Relaxed surfaces of TiO2 (P42/mnm)

Miller indices refer to the conventional cell with roughly a = 4.6 Å, c = 3.0 Å. A slab's termination, or an adsorbate's site, needn't be the most stable one. Unless it was free, the lattice is the bulk crystal's, which may come from another functional.

A (201) slab (24 O and 12 Ti atoms), relaxed in r2SCAN+rVV10:
36
Lattice="4.5842 0 0 0 7.4738 0 0 0 25.0499" pbc="T T F"
O 3.428 5.775 7.238
O 1.688 1.292 7.542
Ti 2.352 7.093 7.925
O 3.64 3.102 8.173
Ti 4.324 4.748 8.517
O 0.946 6.326 8.738
Ti 2.318 2.2 9.007
O 3.256 0.458 9.245
O 1.323 3.821 9.473
O 3.542 5.359 10.017
O 0.886 1.252 10.441
Ti 0.05 7.07 10.425
O 3.187 2.76 10.906
Ti 2.15 4.336 11.119
O 1.349 6.11 11.415
O 3.685 0.166 11.907
Ti 4.514 1.934 11.967
O 0.893 3.577 12.297
O 3.185 5.026 12.752
O 1.393 0.963 13.143
Ti 2.222 6.669 13.083
O 3.641 2.493 13.635
Ti 4.442 4.267 13.931
O 0.895 5.843 14.144
Ti 2.342 1.533 14.625
O 3.178 7.351 14.609
O 1.25 3.244 15.033
O 3.615 4.782 15.577
O 0.963 0.672 15.805
Ti 0.026 6.403 16.042
O 3.238 2.277 16.312
Ti 2.032 3.855 16.533
O 1.348 5.501 16.877
Ti 0.06 1.51 17.125
O 3.98 7.311 17.507
O 1.136 2.828 17.812

A (301) slab (32 O and 16 Ti atoms), relaxed in r2SCAN+rVV10:
48
Lattice="4.5842 0 0 0 9.9706 0 0 0 24.435" pbc="T T F"
O 1.675 4.463 7.22
O 0.617 9.448 7.22
O 3.384 1.537 7.259
O 3.492 6.522 7.259
Ti 2.35 2.907 7.881
Ti 4.527 7.892 7.881
Ti 4.437 0.635 8.44
Ti 2.439 5.621 8.44
O 0.958 2.19 8.786
O 1.334 7.175 8.786
O 3.364 3.965 8.937
O 3.512 8.951 8.937
O 3.513 1.515 10.096
O 0.961 4.8 10.083
O 3.363 6.5 10.096
O 1.331 9.785 10.083
Ti 0 3.129 10.367
Ti 2.292 8.115 10.367
Ti 2.243 0.786 11.344
Ti 0.049 5.771 11.344
O 1.3 2.454 11.529
O 0.992 7.439 11.529
O 3.65 4.1 11.634
O 3.226 9.085 11.634
O 0.934 0.061 12.801
O 1.358 5.046 12.801
O 3.284 1.707 12.906
O 3.592 6.692 12.906
Ti 2.342 3.375 13.091
Ti 4.535 8.361 13.091
Ti 0 1.032 14.068
Ti 2.292 6.017 14.068
O 1.071 2.646 14.339
O 1.221 7.632 14.339
O 3.253 4.346 14.352
O 3.624 9.332 14.352
O 1.22 0.196 15.498
O 1.072 5.181 15.498
O 3.626 1.971 15.649
O 3.25 6.956 15.649
Ti 0.147 3.526 15.995
Ti 2.145 8.511 15.995
Ti 2.234 1.254 16.554
Ti 0.058 6.24 16.554
O 1.2 2.624 17.176
O 3.968 4.683 17.215
O 1.092 7.61 17.176
O 2.909 9.668 17.215

A (102) slab (32 O and 16 Ti atoms), relaxed in r2SCAN+rVV10:
48
Lattice="4.5842 0 0 0 9.6317 0 0 0 26.0903" pbc="T T F"
O 3.643 9.126 7.357
O 3.201 2.184 8.068
O 1 6.649 8.084
Ti 2.297 8.015 8.069
Ti 4.272 0.778 8.525
O 3.571 4.846 8.74
O 1.391 9.284 8.911
Ti 2.507 3.411 9.255
Ti 0.081 6.037 9.535
O 3.217 7.51 9.52
O 0.87 2.212 9.551
O 3.667 0.48 10.207
O 1.371 4.793 10.261
Ti 2.277 8.781 10.805
O 3.2 3.1 10.887
O 0.913 7.461 10.969
Ti 0.164 1.875 11.232
O 3.67 5.734 11.525
O 1.402 0.497 11.753
Ti 2.218 4.546 11.979
O 3.204 8.39 12.313
O 0.888 3.119 12.435
Ti 4.58 6.975 12.515
O 3.687 1.4 12.974
O 1.395 5.756 13.116
Ti 2.288 0.181 13.575
O 3.18 4.037 13.655
O 0.912 8.398 13.777
Ti 4.511 2.61 14.111
O 3.694 6.659 14.338
O 1.378 1.422 14.565
Ti 2.456 5.281 14.858
O 3.205 9.327 15.121
O 0.908 4.056 15.204
Ti 4.569 8.006 15.285
O 3.663 2.363 15.829
O 1.375 6.676 15.883
O 3.162 4.944 16.539
Ti 2.373 1.119 16.555
O 0.925 9.278 16.57
Ti 0.215 3.745 16.836
O 3.683 7.503 17.179
O 1.278 2.31 17.351
Ti 1.98 6.378 17.566
O 3.292 0.506 18.006
O 0.909 4.972 18.022
Ti 0.005 8.773 18.021
O 1.351 7.661 18.733

A (112) slab (32 O and 16 Ti atoms), relaxed in r2SCAN+rVV10:
48
Lattice="6.483 0 0 0 7.1232 0 0 0 25.7364" pbc="T T F"
O 0 2.754 7.378
O 1.824 4.834 8.074
O 4.659 4.834 8.074
Ti 0 4.419 8.257
Ti 0 1.3 8.475
O 3.241 0.125 8.687
O 0 6.562 8.88
Ti 3.241 5.366 9.062
O 1.295 1.856 9.578
O 5.188 1.856 9.578
Ti 3.241 1.626 9.679
O 0 4.193 10.071
O 3.241 3.569 10.282
Ti 0 6.091 10.737
O 1.943 5.985 10.793
O 4.54 5.985 10.793
Ti 0 2.477 11.13
O 3.241 1.264 11.424
O 0 0.642 11.661
Ti 3.241 6.45 11.998
Ti 3.241 3.213 12.104
O 1.289 3.083 12.263
O 5.194 3.083 12.263
O 0 5.455 12.705
O 3.241 4.833 13.031
O 1.953 0.082 13.473
O 4.53 0.082 13.473
Ti 0 7.074 13.633
Ti 0 3.838 13.739
O 3.241 2.522 14.075
O 0 1.9 14.312
Ti 3.241 0.688 14.607
O 1.298 4.302 14.943
O 5.185 4.302 14.943
Ti 3.241 4.196 14.999
O 0 6.718 15.454
O 3.241 6.095 15.666
Ti 0 1.538 16.057
O 1.947 1.308 16.158
O 4.536 1.308 16.158
Ti 0 4.921 16.674
O 3.241 3.726 16.857
O 0 3.039 17.05
Ti 3.241 1.864 17.261
Ti 3.241 5.869 17.479
O 1.417 5.453 17.663
O 5.066 5.453 17.663
O 3.241 0.41 18.359

A (101) slab (20 O and 10 Ti atoms), relaxed in r2SCAN+rVV10:
30
Lattice="4.5842 0 0 0 5.4521 0 0 0 26.1366" pbc="T T F"
O 3.601 0.069 7.396
O 3.275 2.795 7.396
Ti 4.374 1.488 8.187
Ti 2.502 4.214 8.187
O 1.389 0.451 8.843
O 0.903 3.177 8.843
O 3.676 1.633 9.869
O 3.201 4.359 9.869
Ti 2.201 0.504 10.552
Ti 0.091 3.23 10.552
O 1.398 2.037 11.335
O 0.894 4.763 11.335
O 3.17 0.507 12.309
O 3.706 3.233 12.309
Ti 2.292 2.067 13.068
Ti 0 4.793 13.068
O 0.878 0.901 13.828
O 1.414 3.627 13.828
O 3.186 2.097 14.802
O 3.69 4.823 14.802
Ti 4.493 0.904 15.585
Ti 2.383 3.63 15.585
O 0.909 2.501 16.267
O 1.384 5.227 16.267
O 3.681 0.958 17.294
O 3.195 3.684 17.294
Ti 0.21 2.646 17.95
Ti 2.082 5.372 17.95
O 1.309 1.339 18.74
O 0.983 4.065 18.74

A (311) slab (64 O and 32 Ti atoms), relaxed in r2SCAN+rVV10:
96
Lattice="8.7677 0 0 -0.8196 10.8733 0 0 0 25.1093" pbc="T T F"
O 6.792 0.628 6.984
O 1.508 0.62 7.197
O 2.486 6.838 7.162
O 5.702 7.689 7.498
Ti 8.505 0.301 7.653
Ti 4.2 6.596 7.796
Ti 5.346 0.688 8.154
O 4.212 4.79 8.191
O -0.28 7.246 8.291
O 3.746 10.01 8.34
O 3.953 1.992 8.449
Ti 2.053 1.617 8.675
O 0.011 1.701 8.737
Ti 1.478 7.224 8.687
O 7.776 9.772 8.801
Ti 6.84 7.863 8.915
O 8.266 4.172 9.074
O 3.581 7.293 9.282
O 6.353 0.987 9.628
O 2.073 3.367 9.554
Ti 3.975 3.746 9.623
O 1.61 8.874 9.588
Ti 7.426 2.696 9.722
O 6.127 6.391 9.708
Ti 3.558 9.041 9.977
O 2.058 0.561 10.11
O 5.841 3.653 10.101
O 5.52 9.104 10.136
O 1.525 6.055 10.173
Ti 0.637 4.449 10.475
Ti 0.087 9.769 10.542
O 8.016 8.191 10.885
O 3.998 5.115 10.985
O 8.455 2.807 11.147
O 3.657 10.531 11.108
Ti 5.913 5.345 11.194
Ti 5.625 10.556 11.303
O 8.325 0.022 11.353
O 7.903 5.454 11.392
O 3.922 2.353 11.513
O 3.491 7.839 11.66
Ti 3.025 0.739 11.945
Ti 2.567 6.071 12.066
O 1.632 4.475 12.24
O 1.138 9.896 12.17
O 6.446 1.421 12.365
O 6.016 6.874 12.382
Ti 7.978 7.016 12.373
Ti 8.328 1.563 12.736
O 1.522 1.706 12.727
O 1.093 7.159 12.744
O 5.906 4.105 12.87
O 5.581 9.557 12.94
Ti 4.971 2.509 13.044
Ti 4.513 7.84 13.164
O 4.047 0.74 13.449
O 3.616 6.226 13.596
O 8.403 3.125 13.717
O 7.981 8.557 13.757
Ti 1.093 8.897 13.806
Ti 1.626 3.234 13.915
O 7.851 5.772 13.962
O 3.062 8.922 14.002
O 3.54 3.465 14.124
O 8.29 0.389 14.224
Ti 6.901 4.131 14.634
Ti 6.632 9.683 14.567
O 6.013 2.524 14.937
O 1.697 4.927 15.008
O 5.481 8.019 15
O 1.199 10.349 14.973
Ti 3.161 10.412 15.133
O 1.411 2.189 15.402
Ti 0.113 5.883 15.387
Ti 3.564 4.834 15.486
O 1.185 7.592 15.481
O 5.109 10.579 15.521
O 5.466 5.212 15.555
O 3.957 1.286 15.827
O 8.04 4.407 16.036
Ti 0.699 0.716 16.194
O 7.711 9.681 16.308
Ti 6.061 1.355 16.422
O 7.527 6.879 16.372
Ti 5.486 6.962 16.435
O 3.586 6.587 16.66
O 7.818 1.333 16.818
O 2.973 9.443 16.769
O 3.327 3.789 16.919
Ti 2.192 7.892 16.956
Ti 3.339 1.984 17.313
Ti 7.801 8.279 17.457
O 1.836 0.89 17.612
O 5.052 1.742 17.948
O 6.03 7.959 17.912
O 0.747 7.951 18.125
